Relaxed structures: amorphous SiO2/HfO2 with an oxide layer of 75% Pa and 25% Ta

Each slab has the added oxide between SiO2 below and HfO2 above. Learned potentials melted, quenched and relaxed it. DFT then relaxed only its middle, for up to 12 steps.

A slab (Hf24O116Pa6Si24Ta2), relaxed in r2SCAN:
172
Lattice="10.5 0 0 0 10.5 0 0 0 30" pbc="T T F"
O 5.545 3.432 5.42
O 0.218 3.483 5.416
O 7.656 1.917 5.489
O 2.867 2.865 5.454
O 0.972 0.906 5.552
O 0.403 8.743 5.609
O 8.999 10.304 5.609
O 10.279 6.094 5.726
O 8.203 4.44 5.825
Si 1.363 2.436 5.943
Si 7.058 3.302 6.037
O 2.228 7.192 6.139
Si 0.024 10.211 6.13
Si 9.795 4.607 6.176
Si 4.264 2.882 6.3
Si 0.621 7.326 6.349
Si 7.805 0.562 6.354
O 6.435 10.212 6.35
O 4.045 9.175 6.599
O 4.459 1.349 6.829
Si 3.308 7.849 7.148
Si 5.028 10.358 7.132
O 4.31 6.599 7.438
O 1.403 2.57 7.564
O 6.815 3.069 7.608
O 4.238 3.925 7.557
O 10.083 4.404 7.788
O 0.079 10.281 7.768
O 8.265 0.832 7.899
O 0.199 7.421 7.934
O 2.075 5.135 7.969
Si 3.682 5.298 8.191
Si 1.043 3.939 8.364
O 2.537 8.238 8.536
O 5.268 10.115 8.711
Si 9.358 0.05 8.82
Si 6.737 3.242 9.2
Si 1.093 8.067 9.188
O 8.493 9.212 9.313
O 6.577 4.809 9.452
O 4.177 5.624 9.713
O 5.576 2.328 9.833
O 1.178 3.596 9.939
O 9.803 1.072 9.997
O 8.046 2.837 10.011
O 0.739 9.493 9.968
O 6.66 7.198 10.065
Si 4.841 9.713 10.232
Si 5.725 5.854 10.316
Si 7.468 8.56 10.432
O 1.499 7.188 10.514
O 3.994 8.371 10.636
O 4.066 0.475 10.848
O 6.287 9.56 10.898
Si 8.831 1.908 11.028
Si 4.759 1.911 11.165
O 3.549 3.025 11.187
Si 1.885 2.963 11.274
O 1.562 1.365 11.352
Si 1.055 10.331 11.374
Si 2.66 7.891 11.457
O 8.043 0.738 11.833
O 8.39 8.498 11.767
O 5.483 5.482 11.863
O 9.531 2.911 12.079
O 2.12 9.308 12.139
O 10.303 10.254 12.342
O 5.54 1.853 12.549
O 1.775 3.97 12.529
Si 8.753 9.915 12.494
O 2.893 6.962 12.732
Pa 3.758 4.872 13.082
Si 9.261 3.317 13.649
O 9.422 4.97 13.818
O 10.492 8.011 13.95
O 8.372 9.792 14.022
O 7.756 2.918 14.095
O 4.336 3.359 14.281
Hf 6.023 2.109 14.533
O 10.406 2.535 14.47
O 1.278 0.147 14.585
O 4.464 6.043 14.623
Pa 1.841 8.731 14.775
Ta 9.737 6.515 14.854
O 6.448 0.309 15.453
O 1.105 6.483 15.47
O 8.3 7.589 15.499
Ta 7.78 9.55 15.812
O 3.748 8.539 15.959
O 3.709 1.015 16.132
Pa 0.483 1.451 16.213
O 1.884 3.306 16.329
O 5.737 2.899 16.411
Hf 4.635 6.743 16.415
O 9.226 10.307 16.618
O 9.277 2.455 16.728
O 9.555 5.661 16.663
O 1.476 9.452 16.744
O 6.432 6.171 16.837
Hf 1.06 5.027 16.988
O 3.096 5.715 17.139
Pa 3.938 2.634 17.254
O 7.35 8.749 17.586
Hf 8.043 6.701 17.779
O 2.113 1.319 18.024
Pa 3.243 9.758 18.005
O 0.203 3.733 18.443
O 4.673 7.78 18.495
O 4.741 0.828 18.556
O 10.159 0.908 18.641
O 9.623 7.953 18.629
Hf 8.897 2.736 18.66
O 1.172 5.929 18.721
O 4.494 4.516 18.821
O 7.578 4.159 18.942
Hf 8.829 9.832 18.914
O 2.221 8.091 18.96
O 7.629 1.188 19.056
Hf 3.271 6.295 19.223
O 7.143 6.564 19.582
O 2.427 10.25 19.97
Pa 1.19 1.303 20.13
Hf 6 4.574 20.09
Hf 0.562 7.719 20.148
Hf 5.98 0.811 20.172
Hf 5.929 8.032 20.226
O 7.308 9.511 20.228
O 2.175 3.114 20.31
Hf 0.751 4.594 20.283
O 5.394 2.698 20.623
O 10.131 9.617 20.583
O 9.929 2.807 20.653
O 9.919 6.146 20.735
O 4.801 6.271 20.712
O 4.798 9.692 20.697
O 2.095 6.172 20.838
O 0.678 0.966 22.348
O 5.927 0.966 22.346
O 0.679 4.467 22.349
O 5.929 4.468 22.348
O 0.679 7.966 22.347
O 5.929 7.966 22.349
O 3.4 0.964 22.542
O 8.65 0.964 22.541
O 3.4 4.463 22.543
O 8.651 4.463 22.543
O 3.401 7.962 22.543
O 8.65 7.963 22.543
Hf 4.514 2.713 22.831
Hf 9.765 2.713 22.831
Hf 4.515 6.213 22.832
Hf 9.764 6.214 22.832
Hf 4.513 9.713 22.831
Hf 9.764 9.713 22.83
Hf 1.928 0.962 23.931
Hf 7.177 0.962 23.931
Hf 1.928 4.462 23.934
Hf 7.179 4.462 23.933
Hf 1.929 7.96 23.933
Hf 7.178 7.961 23.932
O 0.632 2.716 24.305
O 5.883 2.716 24.303
O 0.632 6.217 24.308
O 5.882 6.216 24.307
O 0.632 9.716 24.305
O 5.882 9.717 24.304
O 3.074 2.712 24.357
O 8.324 2.712 24.356
O 3.073 6.209 24.356
O 8.323 6.211 24.355
O 3.074 9.711 24.354
O 8.324 9.711 24.354

A slab (Hf24O116Pa6Si24Ta2), relaxed in r2SCAN:
172
Lattice="10.5 0 0 0 10.5 0 0 0 30" pbc="T T F"
O 1.528 5.65 5.354
O 10.086 7.745 5.453
O 7.409 8.107 5.542
O 4.692 8.739 5.495
O 2.846 0.21 5.603
O 0.362 1.265 5.629
O 2.357 2.89 5.555
O 3.949 4.829 5.979
Si 0.961 7.053 6.035
O 2.122 8.178 5.974
O 8.904 10.155 6.023
Si 1.901 1.433 6.117
Si 2.369 4.428 6.109
Si 8.849 8.543 6.175
Si 3.306 9.261 6.201
O 8.444 2.309 6.255
O 6.804 4.389 6.268
Si 5.981 8.136 6.305
Si 9.491 1.085 6.475
Si 5.364 5.053 6.749
O 5.612 6.641 6.788
Si 8.04 3.655 7.078
O 9.398 4.539 7.33
O 1.598 4.3 7.564
O 0.579 6.617 7.553
O 6.166 9.104 7.613
O 1.927 1.31 7.75
O 8.875 8.168 7.749
O 3.611 9.394 7.801
O 9.86 1.13 8.062
Si 0.256 5.11 8.068
O 5.057 4.369 8.18
O 7.438 3.297 8.555
Si 4.966 9.235 8.692
Si 0.757 1.27 8.866
Si 6.146 3.961 9.281
Si 8.55 8.48 9.304
O 4.961 7.765 9.505
O 10.45 4.929 9.645
O 7.955 9.958 9.66
O 1.012 10.439 9.707
O 0.889 2.538 9.85
O 7.517 7.438 9.936
O 5.387 10.309 9.85
O 6.359 5.315 10.102
O 9.943 8.335 10.097
O 5.485 2.854 10.225
Si 6.06 6.888 10.373
Si 0.416 3.808 10.735
Si 0.318 9.486 10.797
Si 6.79 10.25 10.753
O 1.574 8.707 11.438
O 7.118 1.142 11.545
Si 4.772 3.15 11.624
O 1.536 4.606 11.577
O 4.101 4.606 11.598
O 3.687 1.946 11.823
O 9.923 10.398 11.798
O 9.924 3.172 11.869
O 5.617 6.93 11.945
O 6.697 9.194 11.98
Si 2.805 5.12 12.401
O 2.81 6.72 12.643
Si 2.18 8.2 12.813
O 5.824 2.985 12.852
O 1.538 0.854 13.034
Si 6.52 1.524 13.017
Ta 3.366 0.737 13.223
Pa 9.965 1.474 13.212
O 3.438 9.228 13.163
O 5.395 0.442 13.49
Pa 5.754 8.148 13.661
O 2.857 4.367 13.832
O 1.024 8.285 13.92
O 7.738 1.602 14.075
O 6.905 6.706 14.542
O 9.71 0.132 14.655
O 3.446 1.645 14.818
O 0.638 5.949 14.986
O 7.037 9.184 15.121
O 0.566 2.662 15.156
Si 0.566 7.545 15.292
Hf 1.719 4.395 15.363
O 4.24 7.656 15.484
O 9.585 7.938 15.781
Pa 8.022 0.27 16.058
O 1.692 7.962 16.404
Pa 7.809 6.952 16.518
O 9 2.237 16.625
Si 3.187 7.28 16.646
O 5.582 3.191 16.699
O 2.812 5.638 16.748
Pa 4.185 1.7 16.846
O 9.074 5.319 16.901
Ta 0.274 1.933 17.011
O 2.22 3.153 16.982
O 5.939 0.414 17.075
O 10.022 0.096 17.166
O 2.374 0.467 17.159
O 6.194 5.964 17.351
O 7.857 9.33 17.767
O 3.476 7.918 18.162
O 0.247 3.361 18.387
Hf 5.752 4.311 18.383
O 4.055 2.964 18.634
Hf 2.388 4.457 18.642
Hf 9.374 4.992 18.845
O 8.307 6.781 18.766
O 7.647 3.943 18.946
O 4.283 0.421 19.004
O 0.667 0.996 18.991
O 7.811 1.149 18.966
O 0.846 5.815 18.972
Pa 2.332 9.829 18.963
O 4.125 5.43 19.087
Hf 6.307 10.166 19.08
Hf 9.382 10.219 19.159
O 0.334 8.793 19.405
O 5.706 8.353 19.736
Hf 4.207 7.048 20.276
O 7.995 9.272 20.28
O 2.32 3.332 20.354
O 5.79 3.29 20.408
Hf 4.174 2.005 20.47
Hf 0.576 2.316 20.533
Hf 7.667 2.475 20.478
Hf 0.836 7.146 20.501
Hf 7.532 7.38 20.48
O 2.626 8.502 20.527
O 9.469 3.52 20.62
O 2.453 0.781 20.894
O 5.967 0.789 20.882
O 9.516 0.875 20.94
O 5.963 6.14 20.947
O 9.463 6.314 20.904
O 2.467 6.047 20.985
O 0.706 2.02 22.585
O 4.207 2.019 22.587
O 7.709 2.021 22.586
O 0.709 7.268 22.585
O 4.207 7.269 22.582
O 7.707 7.271 22.584
O 0.711 4.743 22.781
O 4.209 4.742 22.782
O 7.709 4.744 22.78
O 0.713 9.994 22.783
O 4.21 9.992 22.782
O 7.709 9.994 22.781
Hf 2.462 0.607 23.072
Hf 5.96 0.608 23.071
Hf 9.461 0.607 23.069
Hf 2.46 5.857 23.069
Hf 5.96 5.858 23.068
Hf 9.46 5.857 23.067
Hf 0.71 3.271 24.17
Hf 4.21 3.272 24.171
Hf 7.71 3.272 24.17
Hf 0.711 8.521 24.169
Hf 4.209 8.52 24.169
Hf 7.708 8.521 24.169
O 2.458 1.979 24.541
O 5.959 1.979 24.541
O 9.46 1.975 24.542
O 2.462 7.228 24.539
O 5.958 7.228 24.539
O 9.458 7.226 24.539
O 2.46 4.42 24.599
O 5.96 4.419 24.596
O 9.46 4.417 24.592
O 2.46 9.669 24.601
O 5.959 9.669 24.597
O 9.46 9.665 24.592

A slab (Hf24O116Pa6Si24Ta2), relaxed in r2SCAN:
172
Lattice="10.5 0 0 0 10.5 0 0 0 30" pbc="T T F"
O 2.196 9.582 5.322
O 3.457 1.497 5.461
O 4.907 9.695 5.48
O 2.229 6.995 5.607
O 3.56 4.339 5.704
O 10.252 8.343 5.837
Si 3.481 10.419 5.892
Si 1.383 8.343 6.041
O 7.583 8.795 6.092
Si 3.714 2.834 6.391
Si 2.72 5.62 6.371
O 10.402 2.577 6.602
Si 6.082 9.27 6.557
O 9.355 0.16 6.677
O 1.267 4.969 6.691
Si 9.071 9.065 6.748
O 5.261 2.635 6.911
O 6.335 0.138 7.372
Si 0.986 3.529 7.365
O 5.471 8.047 7.42
Si 9.438 1.567 7.458
O 2.467 2.821 7.488
O 3.37 10.364 7.532
O 7.912 2.169 7.61
O 3.667 6.087 7.617
O 1.453 8.596 7.647
Si 6.341 1.71 7.727
O 9.073 8.654 8.336
Si 4.519 7.212 8.429
Si 2.511 9.425 8.55
O 0.241 3.894 8.739
O 10.253 1.353 8.852
O 9.43 6.233 9.077
O 3.45 8.221 9.14
O 5.837 1.735 9.28
O 5.265 6.441 9.632
Si 8.847 7.671 9.571
O 1.851 10.376 9.631
Si 10.426 5.1 9.776
O 7.272 7.928 9.787
Si 0.628 0.827 10.072
O 1.323 5.856 10.208
Si 5.386 2.454 10.629
O 6.076 3.904 10.663
Si 6.299 7.069 10.711
O 1.223 2.15 10.755
O 3.793 2.651 10.782
O 9.437 8.065 11.033
O 9.827 4.376 11.096
O 10.342 10.466 11.195
O 7.304 5.976 11.422
O 1.428 8.212 11.455
Si 1.687 6.599 11.62
Si 2.51 2.359 11.699
Si 0.042 8.96 11.794
O 5.568 7.839 11.911
O 5.922 1.679 11.972
Si 6.701 4.604 11.97
O 3.217 6.472 12.131
O 2.767 0.959 12.468
O 2.014 3.495 12.731
O 7.705 3.501 12.7
O 0.716 5.985 12.76
Hf 0.124 4.072 12.885
O 5.578 4.938 13.097
Si 6.785 2.219 13.234
O 10.446 9.162 13.424
O 10.031 2.143 13.621
Pa 4.47 7.27 13.628
O 2.845 9.086 13.637
Si 2.889 0.197 13.851
O 7.489 0.943 13.925
O 5.575 8.862 14.432
O 5.931 2.855 14.455
Pa 9.559 0.511 14.648
O 1.545 0.332 14.824
O 4.09 0.681 14.757
Si 5.465 4.416 14.823
O 3.841 4.605 14.803
O 0.462 4.442 14.991
O 2.775 7.04 14.981
Ta 1.428 8.428 15.038
O 6.1 5.978 15.155
O 0.206 7.089 15.289
Ta 2.191 4.379 15.693
Pa 5.844 10.465 15.782
O 10.364 9.499 16.053
O 8.036 10.169 16.184
O 2.326 2.665 16.424
O 10.276 1.568 16.522
O 5.727 4.085 16.534
O 8.702 4.544 16.731
Hf 10.232 5.921 16.816
O 8.479 7.187 16.798
O 2.122 9.018 16.751
Hf 7.022 5.706 16.939
Pa 1.568 0.741 17.089
O 1.762 5.462 17.073
O 5.25 9.002 17.052
O 5.061 1.366 17.206
Hf 8.998 8.941 17.578
O 0.049 7.464 18.275
O 7.354 1.851 18.483
Pa 5.23 3.028 18.488
O 6.412 6.808 18.473
O 0.233 10.044 18.54
O 3.891 4.597 18.63
Pa 8.936 3.176 18.703
O 7.101 4.447 18.748
O 10.309 4.819 18.69
O 7.342 9.502 18.745
O 3.556 7.304 18.812
O 3.269 9.927 18.789
Hf 5.261 8.386 18.94
O 0.591 2.2 18.989
Hf 1.832 8.311 18.98
O 3.125 2.116 19.053
Si 1.857 2.679 19.913
Hf 7.236 0.39 20.195
O 5.421 1.543 20.209
Hf 3.603 5.739 20.24
O 8.924 1.63 20.346
O 1.674 6.713 20.333
Hf 0.024 0.364 20.423
Hf 3.69 0.492 20.385
Hf 6.892 5.782 20.357
Hf 10.274 5.917 20.375
O 8.602 6.87 20.364
O 1.911 4.104 20.648
O 8.874 4.276 20.73
O 5.253 6.917 20.657
O 1.667 9.411 20.737
O 5.315 9.594 20.652
O 5.311 4.316 20.751
O 8.92 9.671 20.811
O 1.823 1.486 21.015
O 0.066 0.145 22.412
O 3.563 0.144 22.411
O 7.065 0.145 22.414
O 0.066 5.397 22.43
O 3.565 5.396 22.431
O 7.068 5.398 22.43
O 0.068 2.874 22.621
O 3.57 2.872 22.62
O 7.069 2.874 22.622
O 0.066 8.119 22.613
O 3.567 8.12 22.614
O 7.067 8.119 22.613
Hf 1.819 3.988 22.916
Hf 5.318 3.988 22.917
Hf 8.818 3.99 22.916
Hf 1.817 9.236 22.896
Hf 5.318 9.236 22.896
Hf 8.818 9.235 22.896
Hf 0.068 1.399 23.999
Hf 3.568 1.398 23.999
Hf 7.069 1.399 24.001
Hf 0.067 6.655 24.009
Hf 3.567 6.656 24.01
Hf 7.067 6.656 24.011
O 1.818 0.111 24.365
O 5.316 0.11 24.363
O 8.82 0.108 24.364
O 1.819 2.549 24.436
O 5.32 2.548 24.439
O 8.818 2.548 24.438
O 1.815 5.364 24.385
O 5.317 5.364 24.385
O 8.816 5.364 24.385
O 1.816 7.805 24.43
O 5.317 7.806 24.432
O 8.817 7.805 24.431

A slab (Hf24O116Pa6Si24Ta2), relaxed in r2SCAN:
172
Lattice="10.5 0 0 0 10.5 0 0 0 30" pbc="T T F"
O 2.8 1.732 5.26
O 3.78 4.45 5.354
O 2.109 9.531 5.493
O 5.702 6.305 5.609
O 2.849 6.98 5.685
Si 3.501 2.99 6.043
Si 4.111 5.93 6.004
O 8.087 7.658 6.079
Si 2.239 0.499 6.191
Si 1.842 8.138 6.334
O 0.204 7.961 6.391
O 4.866 2.257 6.533
O 8.111 5.045 6.481
Si 7.133 6.383 6.481
O 0.777 1.049 6.618
O 9.102 10.183 6.596
Si 9.228 8.556 6.848
O 8.94 2.442 6.906
Si 9.775 1.052 7.205
O 2.535 3.349 7.307
O 3.264 0.193 7.472
Si 8.142 3.76 7.506
O 4.159 5.885 7.628
O 6.579 3.515 7.784
O 2.259 8.384 7.903
Si 5.511 2.351 8.007
O 6.653 6.576 8.023
O 4.837 8.443 8.037
O 8.918 8.432 8.439
Si 3.508 9.333 8.366
Si 5.133 6.892 8.471
O 6.283 1.079 8.653
O 9.939 0.973 8.825
Si 2.794 3.078 8.876
O 8.663 4.085 9.017
O 4.367 2.756 9.076
O 1.855 1.857 9.32
O 2.587 4.49 9.656
O 4.593 6.517 9.949
Si 0.407 1.578 9.981
O 10.396 5.707 9.971
Si 8.824 8.742 10.001
O 3.384 9.587 9.962
Si 6.842 0.772 10.179
O 8.085 10.197 10.225
Si 9.574 4.345 10.321
O 10.478 3.028 10.521
O 10.366 8.352 10.478
Si 3.35 5.609 10.576
O 7.883 7.662 10.754
O 5.587 0.023 10.862
O 7.027 2.196 10.937
O 2.172 6.743 10.882
Si 0.531 6.903 10.857
O 0.354 0.532 11.198
Si 4.028 10.427 11.188
O 3.126 1.21 11.503
O 6.537 5.634 11.657
O 8.922 4.515 11.819
O 4.025 4.761 11.784
Si 7.115 7.099 12.047
Pa 5.961 3.73 12.178
O 0.125 6.637 12.41
O 5.94 8.116 12.481
Si 0.268 0.068 12.746
O 4.133 9.908 12.807
O 1.132 9.185 12.946
O 4.913 2.378 13.141
O 9.234 10.28 13.176
O 8.067 6.881 13.347
Hf 3.081 1.463 13.499
Si 5.559 9.327 13.48
O 6.679 0.002 13.591
O 0.975 1.223 13.67
Pa 9.171 5.219 13.856
Ta 1.201 7.537 13.916
O 7.3 4.112 14.044
O 1.462 5.564 14.095
Si 8.124 0.102 14.349
O 2.739 3.173 14.606
O 8.521 1.583 14.926
O 0.189 3.581 14.993
O 10.252 7.432 15.011
O 2.628 7.948 14.999
O 5.285 8.783 14.976
Si 1.659 4.314 15.063
O 3.389 0.582 15.226
O 8.108 9.513 15.563
O 0.115 10.2 15.719
Hf 10.424 1.655 15.815
O 5.329 3.066 15.818
O 8.746 5.13 15.931
Pa 7.193 3.768 16.432
Pa 3.832 9.14 16.432
O 2.157 4.694 16.547
O 6.046 5.426 16.725
Pa 3.613 2.462 16.754
Pa 9.674 8.723 16.805
O 1.663 1.746 17.047
O 4.897 0.81 17.154
O 2.065 9.416 17.336
O 9.282 1.858 17.466
O 3.888 7.051 17.475
O 0.356 7.123 17.869
Hf 2.057 6.038 18.207
O 8.277 7.871 18.195
O 6.594 2.702 18.359
O 3.856 4.48 18.53
Hf 5.335 5.94 18.497
O 10.42 10.014 18.511
O 7.421 10.457 18.738
O 7.496 5.132 18.762
O 4.069 9.737 18.775
Hf 1.935 0.237 18.925
O 0.42 4.867 18.898
Hf 5.54 0.795 19.119
O 3.458 1.812 19.11
Hf 9.235 6.2 19.121
Ta 9.16 0.823 19.165
O 0.609 1.627 19.671
O 5.742 7.554 19.685
O 2.822 6.913 19.843
O 8.811 2.349 20.241
Hf 7.203 3.616 20.196
Hf 7.492 8.715 20.197
Hf 3.929 3.432 20.316
Hf 0.233 3.482 20.346
Hf 3.919 8.496 20.346
O 5.619 2.214 20.586
O 5.494 4.819 20.576
O 8.814 7.312 20.622
O 9.085 4.721 20.736
O 2.303 9.873 20.652
O 5.668 9.911 20.742
O 8.914 10.153 20.726
O 2.106 4.176 20.767
O 0.337 3.515 22.405
O 3.838 3.514 22.401
O 7.338 3.513 22.403
O 0.337 8.765 22.401
O 3.838 8.763 22.402
O 7.337 8.764 22.402
O 0.338 0.792 22.599
O 3.838 0.79 22.597
O 7.339 0.791 22.599
O 0.339 6.043 22.595
O 3.838 6.041 22.599
O 7.339 6.04 22.599
Hf 2.087 4.929 22.887
Hf 5.588 4.929 22.887
Hf 9.089 4.928 22.886
Hf 2.087 10.179 22.884
Hf 5.588 10.178 22.886
Hf 9.087 10.18 22.886
Hf 0.338 2.264 23.987
Hf 3.838 2.264 23.985
Hf 7.338 2.266 23.987
Hf 0.339 7.513 23.985
Hf 3.839 7.514 23.986
Hf 7.34 7.513 23.986
O 2.087 1.118 24.409
O 5.588 1.118 24.411
O 9.089 1.12 24.411
O 2.091 3.559 24.359
O 5.584 3.559 24.36
O 9.085 3.56 24.361
O 2.087 6.368 24.411
O 5.589 6.368 24.411
O 9.091 6.368 24.411
O 2.086 8.809 24.357
O 5.588 8.809 24.359
O 9.087 8.809 24.359

A slab (Hf24O116Pa6Si24Ta2), relaxed in r2SCAN:
172
Lattice="10.5 0 0 0 10.5 0 0 0 30" pbc="T T F"
O 2.996 5.014 5.076
O 5.246 6.572 5.416
O 5.366 3.873 5.477
Si 4.455 5.193 5.779
O 0.257 4.085 6.04
O 7.318 8.254 6.011
Si 1.819 4.564 6.143
O 7.016 1.911 6.215
O 10.146 8.079 6.365
Si 5.887 7.631 6.501
O 3.101 0.407 6.597
Si 5.922 2.995 6.737
O 2.465 3.141 6.664
O 1.563 6.036 6.807
Si 8.675 8.676 6.849
O 4.772 8.794 6.754
O 8.685 10.321 6.898
Si 8.118 1.306 7.249
Si 0.922 7.451 7.246
O 2.119 8.527 7.183
Si 3.167 1.871 7.345
Si 3.418 9.474 7.33
O 9.255 2.443 7.36
O 4.248 5.209 7.437
O 4.739 2.2 7.493
Si 10.026 3.853 7.494
O 6.521 4.073 7.828
O 9.201 5.213 7.894
O 6.17 6.789 7.875
Si 5.619 5.339 8.347
O 8.483 7.932 8.274
O 0.644 3.569 8.648
O 7.323 1.287 8.664
O 0.328 7.123 8.739
O 2.486 1.594 8.8
Si 9.276 6.598 8.793
O 3.622 9.763 8.933
Si 2.485 0.198 9.628
O 0.881 10.347 9.731
O 5.285 5.425 9.909
Si 7.387 0.806 10.247
Si 0.735 3.414 10.256
O 8.805 6.328 10.296
O 10.219 2.191 10.493
O 8.834 0.067 10.587
Si 10.342 0.618 10.752
O 6.225 10.287 10.781
O 2.207 3.103 10.865
O 0.176 4.682 11.062
O 2.99 0.053 11.167
O 7.272 2.161 11.16
Si 4.749 6.017 11.336
O 4.564 7.622 11.462
Si 9.618 5.764 11.591
O 3.393 5.226 11.741
Si 3.196 3.636 12.04
O 4.669 2.92 12.118
O 0.593 0.553 12.212
O 5.856 5.538 12.43
O 10.385 6.929 12.378
Si 1.987 10.262 12.445
O 8.447 5.14 12.535
Pa 5.217 9.409 12.505
O 1.565 8.726 12.672
O 6.867 8.055 12.911
Pa 6.623 2.871 13.009
O 3.123 0.137 13.526
O 6.319 0.523 13.496
O 2.469 3.338 13.452
Ta 7.234 6.327 13.577
O 9.423 9.435 13.845
O 8.277 2.068 13.904
Ta 0.238 8.066 13.926
O 8.932 6.916 14.443
Hf 8.078 0.161 14.583
O 6.884 4.519 14.55
O 4.743 8.905 14.562
Si 2.938 3.099 14.994
O 4.538 3.423 15.12
O 0.962 6.576 15.104
O 1.334 9.135 15.224
O 6.587 6.779 15.387
Hf 3.092 10.267 15.511
O 2.502 1.682 15.58
O 2.19 4.286 15.829
O 9.93 4.537 15.878
Si 0.925 5.219 16.009
O 7.062 9.527 16.006
O 9.002 0.726 16.34
Hf 5.841 4.393 16.345
O 4.798 0.452 16.469
O 7.184 2.772 16.465
Pa 8.688 6.478 16.535
Hf 5.385 8.127 16.499
O 3.406 8.437 16.634
O 9.649 8.279 16.657
Pa 9.03 2.857 17.232
O 5.121 6.139 17.276
O 7.585 5.021 17.381
Pa 1.451 8.07 17.447
O 0.899 5.864 17.521
O 0.498 2.712 17.699
O 1.57 10.16 17.745
Si 5.163 1.23 17.828
O 7.335 7.738 17.815
Pa 8.172 9.816 17.846
O 4.98 2.933 17.935
O 6.702 0.862 18.29
O 5.059 8.409 18.725
O 4.081 0.769 18.903
O 9.604 4.455 18.868
O 9.344 1.083 19.043
O 10.154 8.79 19.04
O 3.019 4.243 19.239
Hf 6.032 6.65 19.217
O 2.379 7.719 19.222
Hf 1.071 3.73 19.345
Si 4.54 3.721 19.421
Hf 0.782 0.139 19.512
O 5.755 4.741 19.518
O 1.692 1.895 19.972
O 7.72 9.637 20.071
O 7.834 6.584 20.21
Hf 3.856 8.507 20.409
O 7.787 2.923 20.593
Hf 3.493 1.117 20.729
Hf 8.76 4.685 20.663
Hf 9.151 8.131 20.681
O 2.257 9.947 20.676
Hf 8.285 1.03 20.769
O 4.647 2.812 20.772
O 4.998 6.948 20.953
O 10.446 3.503 21.062
O 10.192 6.511 21.124
O 4.875 10.148 21.163
O 9.998 10.221 21.165
O 8.98 1.381 22.745
O 8.981 4.859 22.746
O 8.994 8.37 22.741
O 3.729 1.381 22.756
O 3.73 4.86 22.754
O 3.743 8.37 22.751
O 1.021 8.368 22.942
O 6.269 8.369 22.939
O 1.01 1.372 22.951
O 6.258 1.372 22.951
O 1.01 4.865 22.952
O 6.259 4.865 22.95
Hf 5.142 3.119 23.242
Hf 10.394 3.118 23.235
Hf 5.154 6.618 23.233
Hf 10.406 6.616 23.228
Hf 5.154 10.119 23.235
Hf 10.406 10.119 23.227
Hf 2.484 1.369 24.342
Hf 7.737 1.37 24.334
Hf 2.486 4.865 24.341
Hf 7.737 4.865 24.334
Hf 2.492 8.367 24.335
Hf 7.743 8.368 24.327
O 3.78 3.121 24.723
O 9.031 3.12 24.714
O 3.788 6.617 24.705
O 9.038 6.617 24.697
O 3.788 10.121 24.707
O 9.039 10.121 24.696
O 1.336 3.118 24.765
O 6.589 3.12 24.763
O 1.347 6.621 24.759
O 6.598 6.623 24.755
O 1.346 10.115 24.758
O 6.6 10.116 24.757
